Relaxed structures from a DFT study of gaseous Co(tBu-dad); name: (1,4-di-tert-butyl-1,4-diazabutadiene)cobalt

They can include metastable forms and fragments. An ion may have rearranged or come apart. Learned potentials proposed many of the starting structures.

The neutral form of Co(tBu-dad) (10 C, 1 Co, 20 H and 2 N atoms, quartet), relaxed in ωB97X-D3(BJ):
33
pbc="F F F"
Co 1.254 -0.358 -0.776
C 1.433 -3.24 0.671
C 0.217 -2.522 1.267
C -1.047 -3.355 1.003
C 0.426 -2.33 2.777
N 0.137 -1.221 0.594
C -0.854 -0.372 0.873
C -0.902 0.877 0.22
N 0.025 1.176 -0.692
C -0.008 2.462 -1.397
C -1.284 2.572 -2.246
C 0.078 3.633 -0.406
C 1.219 2.481 -2.315
H 2.345 -2.643 0.839
H 1.3 -3.375 -0.416
H 1.583 -4.232 1.124
H -1.208 -3.469 -0.081
H -0.956 -4.358 1.451
H -1.94 -2.874 1.43
H 0.555 -3.301 3.284
H -0.436 -1.821 3.235
H 1.321 -1.716 2.962
H -1.628 -0.619 1.609
H -1.709 1.577 0.466
H -2.184 2.567 -1.612
H -1.288 3.506 -2.832
H -1.352 1.721 -2.941
H 0.122 4.596 -0.94
H -0.797 3.658 0.262
H 0.98 3.538 0.22
H 1.177 1.634 -3.02
H 1.276 3.413 -2.899
H 2.142 2.394 -1.717

The cation of Co(tBu-dad) (10 C, 1 Co, 20 H and 2 N atoms, charge +1, triplet), relaxed in ωB97X-D3(BJ):
33
pbc="F F F"
Co 1.186 -0.347 -0.741
C 0.121 -3.493 -0.029
C 0.106 -2.552 1.182
C -1.008 -2.936 2.154
C 1.469 -2.562 1.885
N -0.041 -1.189 0.621
C -0.977 -0.386 0.934
C -0.989 0.957 0.286
N -0.071 1.22 -0.554
C 0.049 2.506 -1.279
C -0.033 2.148 -2.768
C -1.031 3.52 -0.905
C 1.443 3.044 -0.933
H 0.926 -3.219 -0.733
H -0.839 -3.463 -0.566
H 0.303 -4.527 0.297
H -1.997 -2.924 1.668
H -0.833 -3.958 2.517
H -1.031 -2.274 3.034
H 1.691 -3.57 2.264
H 1.482 -1.861 2.734
H 2.276 -2.28 1.188
H -1.767 -0.633 1.652
H -1.782 1.665 0.552
H -1.017 1.725 -3.02
H 0.127 3.046 -3.382
H 0.744 1.413 -3.041
H -0.871 4.444 -1.478
H -2.04 3.153 -1.149
H -0.992 3.784 0.163
H 2.226 2.314 -1.201
H 1.643 3.968 -1.495
H 1.527 3.266 0.142

The anion of Co(tBu-dad) (10 C, 1 Co, 20 H and 2 N atoms, charge -1, quintet), relaxed in ωB97X-D3(BJ):
33
pbc="F F F"
Co 0.448 1.288 -0.75
C -2.238 2.841 0.219
C -2.269 1.412 0.773
C -2.335 1.489 2.313
C -3.536 0.711 0.238
N -1.061 0.725 0.331
C -0.887 -0.596 0.727
C 0.245 -1.229 0.316
N 1.135 -0.505 -0.468
C 2.351 -1.176 -0.909
C 3.214 -1.614 0.293
C 3.164 -0.188 -1.753
C 2.024 -2.406 -1.782
H -3.135 3.406 0.526
H -2.188 2.824 -0.882
H -1.343 3.372 0.578
H -1.434 1.994 2.695
H -2.373 0.484 2.761
H -3.227 2.048 2.651
H -3.613 -0.319 0.62
H -4.452 1.254 0.532
H -3.491 0.659 -0.861
H -1.63 -1.111 1.347
H 0.443 -2.271 0.594
H 3.452 -0.735 0.914
H 4.159 -2.082 -0.037
H 2.678 -2.337 0.927
H 3.414 0.706 -1.161
H 2.576 0.149 -2.622
H 4.101 -0.65 -2.115
H 1.45 -3.156 -1.216
H 1.412 -2.094 -2.643
H 2.944 -2.892 -2.156
